Relaxed point defects in ZnMgSiO4 (I212121)

Each is one defect in a periodic cell, named by the atoms that it adds and removes. Nearby atoms may have rearranged, and its site needn't be the most stable one. Unless it was free, the lattice is the bulk crystal's, which may come from another functional.

One O vacancy (Mg8O31Si8Zn8, charge +2), loosely relaxed in r2SCAN:
55
Lattice="0 6.8579 6.5073 0 -6.8579 6.5073 7.0862 0 6.5073" pbc="T T T"
Mg 1.686 -0.54 3.272
Si 0.077 1.843 4.034
O 1.286 -1.674 4.819
Zn 4.687 -0.027 4.828
O 1.388 1.764 4.983
Si 0.077 5.172 5.757
O 3.602 -3.042 6.283
O 3.507 -0.331 6.362
Mg 1.725 0.512 6.466
O 0.093 6.502 6.699
Si 3.553 -1.7 7.237
O 2.171 -5.16 8.015
Zn 1.211 -3.402 8.036
O 4.926 1.614 8.037
O 2.109 1.67 8.01
O 2.187 -1.701 8.147
Zn 5.926 -0.052 8.098
Zn 1.001 3.337 8.108
Si 3.541 4.448 8.068
O 4.899 -1.732 8.184
O 2.093 5.108 8.28
Si 3.508 1.675 8.827
Si 3.513 -5.169 8.977
O 3.549 3.274 9.44
O 0.122 -3.695 9.607
O 0.105 0.34 9.631
O 7.026 0.404 9.734
Mg 5.259 -2.86 9.755
Mg 1.803 -0.64 9.76
O 3.429 -6.518 9.882
O 3.564 -3.815 9.901
O 3.47 0.484 9.939
Mg 5.47 3.946 9.955
Si 0.001 1.694 10.528
Zn 5.108 0.11 10.899
O 5.616 -1.684 11.301
O 5.681 1.978 11.291
O 5.822 5.222 11.342
O 1.394 1.791 11.418
Zn 2.289 3.511 11.39
O 5.743 -5.223 11.453
Zn 2.474 -3.408 11.521
O 1.53 -1.626 11.465
Si 6.991 -1.695 12.224
Mg 5.358 -4.126 12.99
Mg 1.672 0.666 12.976
Mg 5.305 2.845 13.029
O 6.984 -3.057 13.114
O 7.005 -0.306 13.082
O 7.045 3.768 13.086
O 3.628 -3.176 13.151
O 4.842 1.632 14.51
Zn 5.919 -0.03 14.695
O 4.918 -1.693 14.97
O 6.975 3.064 16.153

One O vacancy (Mg8O31Si8Zn8, charge +1, atomic moments summing to 0.5 μB), loosely relaxed in r2SCAN:
55
Lattice="0 6.8579 6.5073 0 -6.8579 6.5073 7.0862 0 6.5073" pbc="T T T"
O 0.083 3.127 3.071
Mg 1.726 -0.544 3.249
O 0.034 0.398 3.168
Si 0.036 1.791 4.006
O 1.289 -1.652 4.808
Zn 4.686 -0.025 4.836
O 1.347 1.783 4.979
Si 0.079 5.186 5.771
O 3.618 -3.034 6.249
O 3.478 -0.34 6.345
Mg 1.716 0.53 6.437
O 0.157 6.519 6.701
Si 3.554 -1.706 7.223
O 2.124 1.702 7.949
O 2.227 -5.133 7.986
Zn 1.178 -3.442 8.016
O 4.931 1.576 7.976
O 2.19 -1.748 8.133
O 4.912 -1.735 8.144
Zn 1.006 3.343 8.122
Si 3.577 4.435 8.054
Zn 5.978 -0.065 8.155
O 2.128 5.095 8.268
Si 3.523 1.645 8.78
Si 3.535 -5.126 8.985
O 3.58 3.241 9.393
O 0.115 0.357 9.606
Mg 1.788 -0.669 9.731
Mg 5.267 -2.799 9.758
O 3.441 0.438 9.849
O 3.447 -6.487 9.879
O 3.572 -3.782 9.924
Mg 5.452 3.91 10.001
Si 0.011 1.693 10.53
O 5.609 -1.597 11.274
O 5.653 1.96 11.27
O 5.741 -5.23 11.434
O 1.503 -1.659 11.431
O 1.387 1.77 11.438
O 5.823 5.234 11.352
Zn 2.459 -3.417 11.528
Zn 4.595 0.141 11.455
Zn 2.217 3.497 11.463
Si 6.969 -1.648 12.186
Mg 1.883 0.552 12.937
Mg 5.39 -4.137 12.975
Mg 5.306 2.828 13.017
O 3.672 -3.165 13.126
O 6.985 -3.027 13.068
O 7.023 -0.297 13.102
O 7.035 3.785 13.108
O 4.912 1.71 14.588
Zn 5.893 -0.02 14.679
O 4.94 -1.7 15.002
O 6.997 3.092 16.189

One Mg vacancy (Mg7O32Si8Zn8, charge -1, atomic moments summing to 0.9 μB), loosely relaxed in r2SCAN:
55
Lattice="0 6.8579 6.5073 0 -6.8579 6.5073 7.0862 0 6.5073" pbc="T T T"
O 0.061 0.32 3.122
Mg 1.798 -0.593 3.229
Si 0.021 1.687 4.013
O 1.376 -1.719 4.827
Zn 4.813 -0.003 4.884
O 1.382 1.717 4.929
Si 0.021 -1.687 5.748
O 3.702 -3.057 6.361
O 3.524 -0.34 6.36
Mg 1.8 0.594 6.533
O 0.065 -0.323 6.64
Si 3.599 -1.696 7.27
Zn 6.043 0.053 8.016
Zn 1.153 -3.439 8.128
O 2.198 -1.844 8.074
O 4.865 1.658 8.109
O 2.165 1.76 8.051
Zn 1.138 3.431 8.134
O 2.2 -5.028 8.211
O 4.916 -1.6 8.234
O 2.167 5.102 8.217
Si 3.606 -5.171 9.004
Si 3.483 1.678 9.019
O 6.998 3.018 9.58
Mg 5.282 4.008 9.686
Mg 5.317 -2.724 9.762
O 3.53 -6.527 9.912
O 3.706 -3.811 9.916
O 3.579 3.073 9.878
O 3.394 0.395 10.021
O 1.31 -1.875 11.319
O 5.748 -1.677 11.341
O 5.666 5.062 11.261
Zn 2.422 -3.444 11.352
Mg 1.92 0.001 11.385
Zn 4.764 0.002 11.385
O 5.755 1.675 11.444
Zn 2.425 3.445 11.426
O 5.665 -5.062 11.514
O 1.313 1.874 11.451
Si 7.021 5.064 12.192
O 3.396 -0.391 12.754
O 3.579 -3.068 12.893
Mg 5.317 2.725 13.017
O 7.064 6.493 12.952
Mg 5.28 -4.006 13.09
O 6.997 -3.022 13.193
O 6.956 3.754 13.17
Si 3.484 -1.674 13.756
O 4.918 1.597 14.544
O 4.869 -1.658 14.662
Zn 6.05 -0.055 14.761
O 6.954 3.105 16.111
O 7.063 0.365 16.335
Si 7.023 1.795 17.089

One Zn vacancy (Mg8O32Si8Zn7, charge -1, atomic moments summing to 0.9 μB), relaxed in r2SCAN:
55
Lattice="0 6.8579 6.5073 0 -6.8579 6.5073 7.0862 0 6.5073" pbc="T T T"
O 0.061 0.342 3.123
Mg 1.803 -0.578 3.228
O 1.395 -1.778 4.701
Zn 4.739 0.085 4.854
O 1.333 1.705 4.964
Si 0.036 -1.738 5.628
O 3.637 -3.069 6.372
O 3.493 -0.353 6.357
O 0.09 -0.367 6.469
Mg 1.761 0.595 6.538
O 0.04 -3.077 6.577
O 0.052 6.509 6.627
Si 3.564 -1.708 7.269
O 2.193 -5.137 8.06
Zn 1.17 -3.435 8.128
Zn 5.922 -0.001 8.132
O 2.177 1.71 8.106
O 4.896 1.67 8.05
Zn 1.168 3.425 8.134
O 2.183 -1.724 8.168
O 4.904 -1.68 8.213
O 2.19 5.128 8.203
Si 3.55 -5.095 8.994
Si 3.561 1.698 8.999
Mg 5.288 -2.998 9.664
Mg 1.748 -0.58 9.704
O 0.034 3.087 9.69
O 7.036 3.058 9.652
Mg 5.335 4.08 9.736
O 0.068 0.378 9.816
O 3.516 -6.483 9.856
O 3.455 -3.747 9.932
O 3.488 0.344 9.916
O 3.637 3.05 9.908
Si 7.065 1.687 10.551
Si 0.014 1.762 10.644
O 5.727 -1.801 11.251
O 1.313 -1.695 11.277
O 5.685 5.188 11.322
Zn 2.246 -3.417 11.367
Zn 4.739 -0.089 11.419
Zn 2.426 3.43 11.386
O 5.708 -5.045 11.528
O 5.701 1.656 11.452
O 1.374 1.78 11.574
Si 7.054 5.164 12.214
O 3.432 -3.117 12.821
O 3.512 -0.386 12.919
Mg 1.798 0.564 13.04
Mg 5.343 2.764 13.033
Mg 5.277 -3.842 13.122
O 7.039 3.792 13.112
Si 3.545 -1.782 13.774
O 4.93 -2.1 14.515
O 4.944 2.058 14.759

One Si vacancy (Mg8O32Si7Zn8, charge -4), loosely relaxed in r2SCAN:
55
Lattice="0 6.8579 6.5073 0 -6.8579 6.5073 7.0862 0 6.5073" pbc="T T T"
Mg 1.516 -0.232 3.486
Zn 4.724 0.009 4.794
O 1.621 1.323 4.771
O 1.318 -1.756 4.91
Si 0.038 5.268 5.834
O 3.544 -3.086 6.301
O 3.543 -0.341 6.301
Mg 1.726 0.5 6.464
O 0.008 -3.2 6.736
O 7.078 -0.227 6.738
O 0.057 3.849 6.652
Si 3.543 -1.713 7.167
O 2.216 -5.187 8.034
O 4.908 -1.793 8.029
O 2.178 -1.633 8.028
O 2.108 1.667 8.002
O 4.87 1.76 8.034
Zn 1.32 3.512 8.147
Zn 1.25 -3.483 8.161
Zn 5.836 0.057 8.163
O 2.158 5.317 8.317
Si 3.621 -5.101 8.924
Si 3.466 1.674 8.924
O 0.014 0.348 9.626
O 3.642 -6.514 9.741
Mg 5.489 -2.528 9.745
Mg 1.597 -0.902 9.746
O 3.444 3.086 9.741
O 3.64 -3.724 9.809
O 0.515 -2.934 9.808
O 6.572 -0.491 9.809
O 3.446 0.296 9.809
Mg 5.572 3.665 9.993
Si 0.001 1.714 10.534
Zn 1.912 -3.679 11.094
Zn 5.176 0.254 11.095
O 5.466 2.111 11.277
Zn 2.363 3.422 11.303
O 5.768 5.187 11.418
O 5.733 -5.153 11.46
O 1.356 1.725 11.46
O 5.598 -2.089 11.638
O 1.488 -1.34 11.639
Si 7.049 -1.837 12.34
Mg 5.188 -3.848 12.898
Mg 1.898 0.419 12.9
O 3.354 -3.081 13.032
O 3.734 -0.346 13.029
Mg 5.36 2.932 12.971
O 7.029 -0.417 13.158
Si 3.543 -1.712 13.914
O 4.978 1.764 14.507
Zn 5.768 -0.08 14.655
O 4.93 -1.884 14.821
O 7.074 3.081 16.134

One Si vacancy (Mg8O32Si7Zn8, charge -3, atomic moments summing to 0.9 μB), loosely relaxed in r2SCAN:
55
Lattice="0 6.8579 6.5073 0 -6.8579 6.5073 7.0862 0 6.5073" pbc="T T T"
Mg 1.483 -0.275 3.446
Zn 4.746 -0.008 4.778
O 1.483 1.397 4.822
O 1.313 -1.741 4.901
Si 0.047 5.256 5.819
O 3.55 -3.097 6.276
O 3.537 -0.331 6.276
Mg 1.726 0.479 6.535
O 0.07 3.831 6.632
O 0.007 6.621 6.715
Si 3.544 -1.714 7.137
O 2.186 -5.18 8.033
O 4.912 -1.818 7.995
O 2.175 -1.607 7.995
O 2.148 1.688 8.049
O 4.898 1.753 8.031
Zn 1.235 -3.466 8.138
Zn 5.852 0.04 8.139
Zn 1.308 3.509 8.14
O 2.17 5.29 8.323
Si 3.567 -5.091 8.951
Si 3.519 1.664 8.952
O 0.021 0.345 9.609
Mg 5.473 -2.536 9.732
Mg 1.614 -0.892 9.732
O 3.504 -6.456 9.849
O 3.597 -3.705 9.829
O 0.52 -2.944 9.797
O 6.567 -0.481 9.799
O 3.489 0.279 9.83
O 3.581 3.031 9.848
Mg 5.603 3.706 9.952
Si 0.002 1.715 10.512
Zn 1.951 -3.562 11.129
Zn 5.135 0.137 11.129
O 5.608 2.036 11.326
Zn 2.341 3.44 11.287
O 5.728 -5.157 11.432
O 1.361 1.729 11.432
O 5.773 5.172 11.408
O 5.582 -2.055 11.622
O 1.504 -1.372 11.623
Si 7.04 -1.826 12.326
Mg 5.194 -3.871 12.885
Mg 1.892 0.444 12.887
O 3.362 -3.087 13.014
O 3.724 -0.342 13.013
Mg 5.361 2.95 13.04
O 7.016 -0.4 13.138
O 7.079 -3.19 13.222
Si 3.542 -1.714 13.898
Zn 5.781 -0.076 14.649
O 4.936 1.742 14.553
O 4.917 -1.856 14.828
O 7.067 3.086 16.116

One interstitial O atom (Mg8O33Si8Zn8, charge -1, atomic moments summing to 0.9 μB), loosely relaxed in r2SCAN:
57
Lattice="0 6.8579 6.5073 0 -6.8579 6.5073 7.0862 0 6.5073" pbc="T T T"
O 0.001 -1.725 2.542
O 0.125 0.559 3.128
Mg 1.637 -0.728 3.182
Si 0.013 1.852 4.084
O 1.383 -1.788 4.852
Zn 4.577 -0.047 4.871
O 1.364 1.89 5.001
Si 0 -1.717 5.723
O 3.531 -3.07 6.342
O 3.339 -0.343 6.35
Mg 1.723 0.729 6.512
O 0.087 -0.337 6.605
O 0.079 6.505 6.608
Si 3.411 -1.708 7.239
O 2.198 -5.081 8.023
Zn 1.099 -3.465 8.116
O 4.745 -1.676 8.145
O 4.913 1.587 8.058
O 2.172 1.837 8.055
O 2.341 5.108 8.139
O 2.08 -1.765 8.19
Zn 6.018 -0.157 8.225
Zn 1.067 3.582 8.212
Si 3.541 1.713 8.948
Si 3.542 -5.147 8.969
Mg 5.444 -2.708 9.691
O 0.075 0.23 9.676
O 7.011 3.199 9.674
Mg 1.793 -0.677 9.775
Mg 5.291 4.102 9.774
O 3.387 -6.506 9.869
O 3.697 -3.787 9.869
O 3.443 0.366 9.878
O 3.639 3.06 9.878
O 1.39 -1.75 11.349
Zn 4.736 0.061 11.341
Zn 2.352 3.362 11.349
O 5.694 5.178 11.347
Zn 2.508 -3.385 11.38
O 5.703 -1.648 11.362
O 5.723 -5.323 11.511
O 1.36 1.666 11.491
O 5.726 1.758 11.485
Si 7.085 5.139 12.229
O 3.56 -0.362 12.845
O 3.748 -3.089 12.857
Mg 5.363 -4.163 13.022
Mg 1.824 0.538 13.042
Mg 5.261 2.877 13.039
O 6.999 -3.097 13.113
O 7.001 3.769 13.104
Si 3.677 -1.723 13.744
O 4.887 1.646 14.533
Zn 5.99 0.032 14.625
O 5.008 -1.667 14.695
O 6.963 2.87 16.148
Si 7.075 1.577 17.103

One interstitial Zn atom (Mg8O32Si8Zn9, charge +2), relaxed in r2SCAN:
57
Lattice="0 6.8579 6.5073 0 -6.8579 6.5073 7.0862 0 6.5073" pbc="T T T"
Zn 1.46 0.016 1.592
O 0.189 0.339 3.096
O 0.089 3.09 3.171
Si 0.085 1.712 4.029
Mg 2.069 -0.332 4.165
Zn 4.829 -0.009 4.759
O 1.242 -1.858 4.896
O 1.456 1.584 4.95
Si 0.082 5.139 5.713
O 3.322 -0.382 6.077
O 3.636 -3.079 6.309
O 0.099 3.763 6.577
O 0.176 6.513 6.643
Mg 1.641 0.618 6.697
Si 3.487 -1.681 7.106
O 2.224 -5.092 7.923
Zn 1.148 -3.449 8.019
O 2.11 -1.666 7.998
O 4.816 -1.594 8.08
Zn 5.871 -0.007 8.132
O 2.104 1.648 8.248
O 4.812 1.581 8.184
Zn 1.156 3.448 8.239
O 2.215 5.117 8.364
Si 3.589 -5.064 8.863
Si 3.476 1.669 9.146
Mg 1.63 -0.638 9.535
Mg 5.228 -2.722 9.681
O 3.574 -6.44 9.754
O 3.532 -3.714 9.786
Mg 5.374 3.954 9.818
O 3.617 3.07 9.939
O 3.308 0.373 10.186
O 5.642 -1.718 11.298
O 1.454 -1.593 11.296
Zn 2.447 -3.432 11.391
O 5.785 1.713 11.396
O 1.24 1.86 11.394
Zn 2.358 3.427 11.388
O 5.783 5.138 11.365
O 5.641 -5.138 11.475
Zn 4.834 0.009 11.51
Mg 2.093 0.301 12.021
Si 6.961 -1.783 12.276
O 3.517 -3.139 13.008
O 3.56 -0.415 13.02
Mg 5.387 2.891 12.953
Mg 5.215 -4.141 13.092
O 7.013 -0.36 13.109
O 6.856 -3.1 13.219
Si 3.58 -1.784 13.925
O 4.943 1.767 14.473
Zn 5.821 0.003 14.649
O 4.935 -1.757 14.817
O 6.874 3.101 16.068
O 7.023 0.363 16.181
Si 6.967 1.785 17.016

One interstitial Si atom (Mg8O32Si9Zn8, charge +4), loosely relaxed in r2SCAN:
57
Lattice="0 6.8579 6.5073 0 -6.8579 6.5073 7.0862 0 6.5073" pbc="T T T"
Si 1.255 0.005 1.62
O 0.237 0.352 2.884
O 0.178 3.104 3.179
Si 0.155 1.707 3.993
Mg 2.31 -0.396 4.292
Zn 4.961 0.023 4.773
O 1.225 -1.809 4.871
O 1.495 1.467 4.902
Si 0.162 5.144 5.751
O 3.398 -0.423 6.066
O 3.54 -3.167 6.347
O 0.186 3.751 6.573
Mg 1.627 0.5 6.706
O 0.265 6.507 6.846
Si 3.475 -1.732 7.09
O 2.124 -5.463 7.937
O 4.83 -1.7 8.041
O 2.102 -1.57 7.982
Zn 1.16 -3.333 8.062
Zn 5.571 -0.002 8.143
O 4.82 1.697 8.213
Zn 1.162 3.317 8.196
O 2.093 1.546 8.27
O 2.126 5.481 8.352
Si 3.577 -5.162 8.844
Si 3.465 1.723 9.161
Mg 1.627 -0.51 9.528
O 3.358 -3.763 9.665
Mg 5.18 -2.842 9.666
O 3.699 -6.481 9.773
Mg 5.385 3.938 9.85
O 3.522 3.164 9.897
O 3.395 0.417 10.188
O 5.606 -1.818 11.29
O 1.494 -1.484 11.333
O 5.829 1.718 11.301
Zn 2.433 -3.428 11.384
O 1.229 1.814 11.406
Zn 2.274 3.429 11.385
O 5.61 -5.036 11.484
Zn 4.952 -0.02 11.502
O 5.833 5.136 11.466
Mg 2.293 0.369 11.943
Si 6.945 -1.801 12.253
Mg 5.394 2.913 12.919
O 3.674 -0.377 12.998
Mg 5.17 -4.013 13.104
O 3.338 -3.095 13.121
O 6.931 -0.362 13.068
O 6.903 -3.106 13.221
Si 3.567 -1.692 13.937
O 4.898 1.786 14.434
Zn 5.803 0 14.648
O 4.895 -1.786 14.843
O 6.912 3.105 16.06
O 6.939 0.363 16.22
Si 6.951 1.803 17.033

One interstitial Si atom (Mg8O32Si9Zn8, charge +3, atomic moments summing to 0.5 μB), loosely relaxed in r2SCAN:
57
Lattice="0 6.8579 6.5073 0 -6.8579 6.5073 7.0862 0 6.5073" pbc="T T T"
Si 1.258 0.006 1.618
O 0.266 0.349 2.908
O 0.176 3.101 3.18
Si 0.158 1.709 4.005
Mg 2.297 -0.394 4.28
Zn 4.952 0.02 4.798
O 1.217 -1.814 4.861
O 1.497 1.467 4.918
Si 0.161 5.143 5.739
O 3.376 -0.433 6.061
O 3.536 -3.168 6.34
O 0.182 3.752 6.566
Mg 1.627 0.512 6.711
O 0.288 6.507 6.825
Si 3.464 -1.737 7.094
O 2.138 -5.455 7.931
Zn 1.169 -3.373 8.049
O 4.815 -1.716 8.039
O 2.086 -1.574 7.974
Zn 5.578 0 8.14
O 4.803 1.712 8.213
Zn 1.166 3.355 8.201
O 2.078 1.557 8.275
O 2.135 5.472 8.354
Si 3.588 -5.157 8.844
Si 3.453 1.729 9.159
Mg 1.623 -0.526 9.529
O 3.381 -3.758 9.665
Mg 5.185 -2.826 9.666
O 3.703 -6.474 9.779
Mg 5.386 3.923 9.846
O 3.516 3.165 9.905
O 3.371 0.425 10.191
O 5.602 -1.822 11.3
O 1.495 -1.483 11.323
O 5.831 1.727 11.315
Zn 2.442 -3.429 11.384
O 1.22 1.815 11.412
Zn 2.269 3.427 11.389
O 5.832 5.128 11.448
O 5.608 -5.036 11.478
Zn 4.946 -0.019 11.473
Mg 2.286 0.37 11.958
Si 6.944 -1.8 12.255
Mg 5.394 2.925 12.923
O 3.685 -0.383 12.994
Mg 5.171 -4.025 13.102
O 3.357 -3.095 13.125
O 6.94 -0.364 13.07
O 6.893 -3.103 13.223
Si 3.577 -1.693 13.939
O 4.906 1.778 14.425
Zn 5.81 0 14.647
O 4.899 -1.777 14.857
O 6.906 3.103 16.059
O 6.947 0.364 16.218
Si 6.949 1.801 17.031

O in place of one Mg atom (Mg7O33Si8Zn8, charge +2, atomic moments summing to 1.8 μB), loosely relaxed in r2SCAN:
56
Lattice="0 6.8579 6.5073 0 -6.8579 6.5073 7.0862 0 6.5073" pbc="T T T"
O 0.088 0.371 3.081
Mg 1.77 -0.613 3.223
Si 0.031 1.713 4.016
O 1.352 -1.758 4.782
Zn 4.618 -0.112 4.871
O 1.382 1.724 4.939
Si 0.073 5.068 5.588
O 3.658 -3.088 6.387
O 3.468 -0.375 6.401
O 0.088 6.659 6.4
Mg 1.765 0.597 6.497
O 0.069 -0.375 6.63
Si 3.564 -1.736 7.295
Zn 1.071 -3.388 8.08
O 2.129 1.702 8.075
O 4.867 1.74 8.104
O 2.242 -4.892 8.231
O 2.212 -1.802 8.216
O 4.961 -1.656 8.175
Zn 5.839 0.062 8.246
Zn 1.139 3.39 8.166
O 2.131 5.087 8.197
Si 3.668 -5.169 9.007
Si 3.483 1.705 8.991
O 7.032 3.077 9.621
Mg 5.395 -2.761 9.74
Mg 1.783 -0.653 9.726
O 0.028 0.263 9.67
O 3.51 -6.553 9.833
Mg 5.269 3.94 9.784
O 3.733 -3.821 9.927
O 3.463 0.339 9.89
O 3.5 3.044 9.93
O 1.439 -1.811 11.257
O 5.711 -1.635 11.285
O 5.753 5.136 11.292
Zn 2.451 -3.494 11.378
Zn 4.66 0.038 11.393
O 5.741 1.701 11.425
O 5.619 -5.259 11.483
Zn 2.394 3.456 11.462
O 1.217 1.579 11.615
Si 7.071 -1.704 12.196
O 1.257 0.589 12.771
O 3.589 -3.072 12.897
Mg 5.28 -4.056 13.014
O 3.643 -0.316 13.036
Mg 5.358 2.806 13.005
O 6.992 -3.083 13.085
O 7.036 3.869 13.172
Si 3.513 -1.769 13.857
Zn 5.939 -0.08 14.62
O 4.998 1.667 14.576
O 4.88 -1.745 14.752
O 7.076 3.002 16.264
Si 6.935 1.6 17.056

O in place of one Mg atom (Mg7O33Si8Zn8, charge -2), loosely relaxed in r2SCAN:
56
Lattice="0 6.8579 6.5073 0 -6.8579 6.5073 7.0862 0 6.5073" pbc="T T T"
Mg 1.828 -0.598 3.114
O 0.031 3.058 3.205
O 0.08 0.339 3.259
Si 0.067 1.723 4.129
O 1.415 -1.735 4.75
Zn 4.78 0.028 4.953
O 1.399 1.739 5.082
Si 0.076 5.103 5.549
Si 0.049 -1.738 5.657
O 3.582 -3.059 6.483
O 3.489 -0.36 6.464
O 0.044 -3.101 6.578
O 0.061 -0.387 6.578
O 6.112 0.338 6.641
Mg 1.778 0.55 6.594
Si 3.533 -1.702 7.396
Zn 1.22 3.462 8.001
Zn 1.234 -3.495 8.149
O 2.229 1.758 8.086
O 2.293 5.042 8.149
O 2.118 -5.206 8.207
O 2.153 -1.681 8.28
O 4.885 -1.74 8.325
O 4.949 1.92 8.276
Zn 5.723 0.031 8.516
Si 3.52 -5.191 8.979
Si 3.534 1.816 9.074
O 0.041 0.339 9.505
Mg 5.347 3.908 9.737
O 3.566 -3.796 9.843
Mg 5.319 -2.982 9.839
O 3.606 0.368 9.849
O 3.546 -6.527 9.944
Mg 1.809 -0.475 9.892
O 3.571 3.125 10.024
Si 0.029 1.762 10.321
O 5.702 -4.932 11.146
O 1.412 1.73 11.126
O 1.46 -1.862 11.224
O 5.795 -1.709 11.236
O 5.773 5.16 11.214
Zn 2.519 -3.494 11.426
Zn 4.76 0.006 11.428
O 5.759 1.733 11.511
Zn 2.329 3.357 11.532
O 0.319 -0.276 12.779
O 3.779 -3.176 12.879
O 3.743 -0.432 12.928
Mg 5.538 -4.297 13.017
Mg 5.301 2.85 13.07
O 7.012 3.847 13.078
Si 3.675 -1.786 13.765
Zn 5.862 -0.059 14.57
O 4.894 1.677 14.576
O 4.988 -1.788 14.757
O 7.041 3.1 15.887

O in place of one Mg atom (Mg7O33Si8Zn8, charge -4), loosely relaxed in r2SCAN:
56
Lattice="0 6.8579 6.5073 0 -6.8579 6.5073 7.0862 0 6.5073" pbc="T T T"
Mg 1.682 -0.421 2.647
O 0.019 3.096 3.206
Si 0.042 1.778 4.175
O 1.405 -1.753 4.569
Zn 4.704 -0.151 4.936
O 1.44 1.817 5.023
Si 0.098 -1.731 5.541
O 6.323 0.095 6.008
O 0.098 -3.106 6.475
O 3.321 -3.093 6.503
O 0.129 -0.385 6.483
O 3.357 -0.391 6.452
O 0.095 3.69 6.472
Mg 1.76 0.686 6.557
Si 3.386 -1.716 7.399
O 0.48 5.767 7.635
O 4.972 1.689 8.038
Zn 1.257 3.692 8.016
Zn 1.195 -3.495 8.118
Zn 5.992 -0.036 8.11
O 2.273 1.793 8.087
O 4.824 -1.797 8.181
O 2.086 -5.258 8.288
O 2.074 -1.661 8.384
O 2.719 4.923 8.388
Si 3.632 1.714 8.983
Si 3.506 -5.098 9.057
Mg 5.287 -2.982 9.771
O 3.587 0.319 9.85
O 7.061 0.421 9.811
O 3.587 -6.492 9.929
O 3.43 -3.693 9.907
Mg 5.414 4.022 9.888
Mg 1.69 -0.328 9.968
O 3.769 2.973 9.997
O 5.655 -4.714 11.037
O 1.367 1.689 11.048
O 5.791 -1.704 11.191
Zn 2.329 3.371 11.321
Zn 4.813 0.028 11.361
Zn 2.288 -3.222 11.483
O 1.302 -1.493 11.479
O 5.764 1.76 11.605
O 5.597 4.856 11.606
Si 7.064 5.371 12.538
O 3.825 -3.092 12.813
Mg 5.517 -4.23 12.891
Mg 5.277 3.137 12.987
O 4.051 -0.386 13.096
Si 3.926 -1.82 13.844
Zn 5.806 0.098 14.372
O 4.842 1.908 14.604
O 5.301 -1.872 14.737
O 7.083 3.166 15.847
O 6.992 0.408 15.924
Si 7.048 1.821 16.763

O in place of one Mg atom (Mg7O33Si8Zn8, charge +1, atomic moments summing to 0.9 μB), loosely relaxed in r2SCAN:
56
Lattice="0 6.8579 6.5073 0 -6.8579 6.5073 7.0862 0 6.5073" pbc="T T T"
O 0.082 0.365 3.101
Mg 1.783 -0.598 3.203
Si 0.02 1.714 4.025
O 1.37 -1.744 4.783
Zn 4.62 -0.082 4.868
O 1.371 1.735 4.95
Si 0.051 5.07 5.595
O 3.659 -3.076 6.384
O 3.472 -0.363 6.406
O 0.065 6.644 6.415
Mg 1.759 0.594 6.498
O 0.062 -0.372 6.626
Si 3.564 -1.726 7.298
Zn 1.109 -3.444 8.08
O 2.131 1.704 8.069
O 4.866 1.734 8.102
O 2.236 -4.981 8.175
O 2.209 -1.796 8.208
O 4.961 -1.653 8.179
Zn 5.852 0.06 8.248
Zn 1.165 3.409 8.157
O 2.148 5.094 8.197
Si 3.634 -5.146 8.989
Si 3.482 1.696 8.992
O 7.028 3.068 9.622
Mg 5.384 -2.785 9.737
Mg 1.772 -0.66 9.732
O 0.025 0.275 9.66
O 0.002 3.011 9.745
O 3.508 -6.529 9.847
Mg 5.264 3.928 9.793
O 3.72 -3.802 9.924
O 3.464 0.321 9.872
O 3.499 3.022 9.946
O 1.405 -1.829 11.247
O 5.729 -1.644 11.273
O 5.733 5.143 11.296
Zn 2.466 -3.486 11.38
Zn 4.641 0.022 11.415
O 5.73 1.704 11.431
O 5.639 -5.243 11.499
Zn 2.376 3.434 11.474
O 1.227 1.607 11.587
Si 7.082 -1.704 12.194
O 1.267 0.562 12.741
O 3.594 -3.064 12.904
Mg 5.288 -4.029 13.029
O 3.678 -0.316 13.03
Mg 5.346 2.788 13.016
O 7.011 -3.079 13.085
O 7.023 3.865 13.177
Si 3.536 -1.721 13.842
Zn 5.892 -0.088 14.611
O 5.014 1.702 14.613
O 4.89 -1.776 14.782
Si 6.941 1.611 17.05

O in place of one Mg atom (Mg7O33Si8Zn8, charge -1, atomic moments summing to 0.9 μB), loosely relaxed in r2SCAN:
56
Lattice="0 6.8579 6.5073 0 -6.8579 6.5073 7.0862 0 6.5073" pbc="T T T"
Mg 1.818 -0.563 3.121
O 0.062 0.353 3.213
Si 0.057 1.732 4.09
O 1.421 -1.727 4.734
Zn 4.733 0.007 4.909
O 1.412 1.743 5.007
Si 0.104 4.989 5.528
Si 0.068 -1.703 5.654
O 3.609 -3.041 6.431
O 3.513 -0.328 6.431
Mg 1.79 0.593 6.549
O 0.407 6.418 6.464
O 0.047 -3.064 6.572
O 0.086 -0.359 6.584
O 6.346 0.241 6.673
Si 3.544 -1.689 7.338
Zn 1.214 -3.469 8.138
O 2.18 1.732 8.107
Zn 1.178 3.436 8.109
O 2.141 -5.134 8.228
O 4.933 -1.689 8.231
O 4.903 1.875 8.163
O 2.233 5.041 8.183
O 2.198 -1.689 8.266
Zn 5.64 0.082 8.573
Si 3.56 -5.181 8.958
Si 3.522 1.807 9.036
O 0.011 0.303 9.567
O 7.062 3.074 9.682
Mg 5.318 3.968 9.747
Mg 5.345 -2.838 9.776
Mg 1.826 -0.473 9.847
O 3.646 0.365 9.823
O 3.564 -6.541 9.89
O 3.707 -3.822 9.873
O 3.577 3.108 9.99
Si 0.019 1.701 10.423
O 1.456 -1.876 11.177
O 1.421 1.672 11.196
O 5.785 -1.678 11.264
O 5.787 5.167 11.261
O 5.75 -5.1 11.371
Zn 2.542 -3.502 11.359
Zn 4.721 0.036 11.486
O 5.761 1.726 11.485
Zn 2.323 3.338 11.51
O 3.68 -3.132 12.881
O 3.638 -0.401 12.926
Mg 5.433 -4.053 13.026
Mg 5.297 2.818 13.039
O 7.048 3.776 13.086
Si 3.593 -1.745 13.771
O 4.913 1.653 14.532
Zn 5.883 -0.071 14.576
O 4.949 -1.792 14.716
O 6.986 3.05 16.009
